Relaxed structures: Fm-3m HfC(100) on F-43m AgI(100)

4 cells of HfC(100) on 2 of AgI(100), with [01-1] along [001]; the film is strained by −0.6% and −0.6% in the plane and +0.4% along its normal. The learned potential PET-MAD placed the film on the substrate, for up to three pairs of terminations. DFT then relaxed up to 6 Å on each side of the interface, with the rest of the substrate held and the rest of the film rigid, and the same atoms of each slab alone.

The interface (12 Ag, 20 C, 20 Hf and 12 I atoms), relaxed in r2SCAN+rVV10:
64
Lattice="4.6049 4.6049 0 -4.6049 4.6049 0 0 0 43.2" pbc="T T F"
I -0.005 2.928 7.134
I -0.011 6.915 7.304
Ag -0.034 0.338 7.808
Ag 2.155 2.163 8.789
Ag 2.426 6.778 8.785
I -2.315 4.547 10.512
I 2.312 4.552 10.511
Ag 0 0 12.158
Ag 0 4.605 12.158
I 0 2.302 13.786
I 0 6.907 13.786
Ag -2.302 2.302 15.414
Ag 2.302 2.302 15.414
I -2.302 4.605 17.042
I 2.302 4.605 17.042
Ag 0 0 18.67
Ag 0 4.605 18.67
I 0.015 2.311 20.294
I 0.015 6.896 20.293
Ag -2.285 6.866 21.932
Ag 2.319 6.866 21.934
I -2.533 4.571 23.525
I 2.555 4.57 23.527
Ag 0.009 4.579 24.653
Hf -2.299 4.58 26.844
C 0.019 4.579 26.845
Hf 2.336 4.58 26.843
C -2.284 6.881 26.827
C 2.321 6.881 26.827
Hf 0.018 2.252 26.911
Hf 0.018 6.907 26.911
C 0.018 9.184 26.857
C 0.018 2.278 29.121
C -2.281 4.58 29.129
Hf 0.019 4.58 29.144
C 2.318 4.58 29.129
Hf -2.284 6.882 29.148
C 0.019 6.881 29.121
Hf 2.321 6.882 29.148
Hf 0.018 9.184 29.155
Hf 0.018 2.277 31.457
Hf -2.284 4.58 31.457
C 0.018 4.58 31.457
Hf 2.321 4.58 31.457
C -2.284 6.882 31.457
Hf 0.018 6.882 31.457
C 2.321 6.882 31.457
C 0.018 9.185 31.457
Hf 0.019 4.58 33.737
Hf -2.284 6.882 33.737
Hf 2.321 6.882 33.737
Hf 0.019 9.185 33.737
C 0.017 2.276 33.793
C -2.285 4.579 33.793
C 2.32 4.579 33.793
C 0.017 6.881 33.793
Hf 0.018 2.276 36
Hf -2.285 4.579 36
Hf 2.32 4.579 36
Hf 0.018 6.881 36
C 0.018 4.578 36.082
C -2.284 6.881 36.082
C 2.321 6.881 36.082
C 0.018 9.183 36.082

The slab of F-43m AgI(100) alone (12 Ag and 12 I atoms), relaxed in r2SCAN+rVV10:
24
Lattice="4.6049 4.6049 0 -4.6049 4.6049 0 0 0 30.24" pbc="T T F"
I -0.005 2.928 6.835
I -0.011 6.915 7.004
Ag -0.034 0.338 7.508
Ag 2.155 2.163 8.49
Ag 2.426 6.778 8.486
I -2.315 4.547 10.213
I 2.312 4.552 10.211
Ag 0 0 11.859
Ag 0 4.605 11.859
I 0 2.302 13.487
I 0 6.907 13.487
Ag -2.302 2.302 15.115
Ag 2.302 2.302 15.115
I -2.302 4.605 16.743
I 2.302 4.605 16.743
Ag 0 0 18.371
Ag 0 4.605 18.371
I 0.056 2.312 20.016
I 0.065 6.894 20.014
Ag -2.166 6.747 21.73
Ag -2.167 2.423 21.753
Ag -0.331 4.598 22.711
I 2.301 4.581 23.219
I -2.915 4.594 23.405

The strained slab of Fm-3m HfC(100) alone (20 C and 20 Hf atoms), relaxed in r2SCAN+rVV10:
40
Lattice="4.6049 4.6049 0 -4.6049 4.6049 0 0 0 22.4" pbc="T T F"
Hf 0.022 2.275 6.637
Hf -2.28 4.578 6.637
C 0.022 4.578 6.554
Hf 2.325 4.578 6.637
C -2.28 6.88 6.554
Hf 0.023 6.88 6.637
C 2.325 6.88 6.554
C 0.023 9.183 6.554
C 0.022 2.276 8.866
C -2.28 4.578 8.866
Hf 0.023 4.578 8.899
C 2.325 4.578 8.866
Hf -2.28 6.88 8.899
C 0.023 6.88 8.866
Hf 2.325 6.88 8.899
Hf 0.023 9.183 8.899
Hf 0.023 2.276 11.201
Hf -2.28 4.578 11.201
C 0.023 4.578 11.201
Hf 2.325 4.578 11.201
C -2.28 6.88 11.201
Hf 0.023 6.88 11.201
C 2.325 6.88 11.201
C 0.023 9.183 11.201
C 0.022 2.275 13.536
C -2.281 4.577 13.536
Hf 0.023 4.578 13.481
C 2.324 4.577 13.536
Hf -2.279 6.881 13.481
C 0.022 6.879 13.536
Hf 2.326 6.881 13.481
Hf 0.023 9.183 13.481
Hf 0.022 2.275 15.743
Hf -2.28 4.577 15.743
Hf 2.325 4.577 15.743
Hf 0.022 6.88 15.743
C 0.022 4.577 15.825
C -2.28 6.879 15.825
C 2.325 6.879 15.825
C 0.023 9.181 15.825

The interface (12 Ag, 20 C, 20 Hf and 12 I atoms), relaxed in r2SCAN+rVV10:
64
Lattice="4.6049 4.6049 0 -4.6049 4.6049 0 0 0 43.2" pbc="T T F"
I -0.002 6.922 6.531
Ag -1.488 6.909 8.78
Ag 1.487 6.923 8.781
I -2.303 4.618 10.197
I 2.299 4.615 10.181
Ag -0.009 0.016 11.863
Ag 0.007 4.588 11.865
I 0 2.302 13.488
I 0 6.907 13.488
Ag -2.302 2.302 15.116
Ag 2.302 2.302 15.116
I -2.302 4.605 16.744
I 2.302 4.605 16.744
Ag 0 0 18.372
Ag 0 4.605 18.372
I 0 2.302 20
I 0 6.907 20
Ag -2.345 2.614 21.476
Ag 2.039 2.09 21.982
I 3.004 4.713 22.807
I -2.314 4.296 23.632
I 0.764 2.769 24.832
Ag 2.194 6.102 25.182
Ag -0.174 8.635 25.203
Hf 2.025 3.859 27.418
C 2.037 6.177 27.392
C -0.277 8.49 27.404
Hf -0.241 1.607 27.459
Hf -2.541 3.909 27.516
C -0.311 3.923 27.536
C -2.529 6.147 27.525
Hf -0.288 6.159 27.533
C -0.266 1.578 29.729
C -2.578 3.871 29.748
C 2.043 3.886 29.729
C -0.25 6.197 29.745
Hf -0.251 3.874 29.77
Hf -2.573 6.195 29.77
Hf 2.043 6.182 29.756
Hf -0.265 8.49 29.755
Hf -0.262 1.581 32.07
Hf -2.565 3.883 32.07
C -0.262 3.883 32.07
Hf 2.04 3.883 32.07
C -2.565 6.186 32.07
Hf -0.262 6.186 32.07
C 2.04 6.186 32.07
C -0.262 8.488 32.07
C -0.263 1.579 34.406
C -2.566 3.882 34.406
Hf -0.262 3.883 34.35
C 2.039 3.882 34.406
Hf -2.564 6.186 34.35
C -0.263 6.184 34.406
Hf 2.041 6.186 34.35
Hf -0.262 8.488 34.35
Hf -0.263 1.58 36.613
Hf -2.565 3.882 36.613
Hf 2.039 3.882 36.613
Hf -0.263 6.184 36.613
C -0.263 3.881 36.695
C -2.565 6.184 36.695
C 2.04 6.184 36.695
C -0.263 8.486 36.695

The slab of F-43m AgI(100) alone (12 Ag and 12 I atoms), relaxed in r2SCAN+rVV10:
24
Lattice="4.6049 4.6049 0 -4.6049 4.6049 0 0 0 33.6" pbc="T T F"
I -0.002 6.922 6.586
Ag -1.488 6.909 8.835
Ag 1.487 6.923 8.836
I 2.299 4.615 10.236
I -2.303 4.618 10.252
Ag -0.009 0.016 11.918
Ag 0.007 4.588 11.92
I 0 2.302 13.543
I 0 6.907 13.543
Ag -2.302 2.302 15.171
Ag 2.302 2.302 15.171
I -2.302 4.605 16.799
I 2.302 4.605 16.799
Ag 0 0 18.427
Ag 0 4.605 18.427
I 0 2.302 20.055
I 0 6.907 20.055
Ag -2.296 6.887 21.695
Ag 2.295 6.885 21.695
I -2.3 4.587 23.341
I 2.304 4.586 23.343
Ag 0.011 0.812 24.734
Ag 0.009 3.759 24.738
I -0.047 2.282 26.98
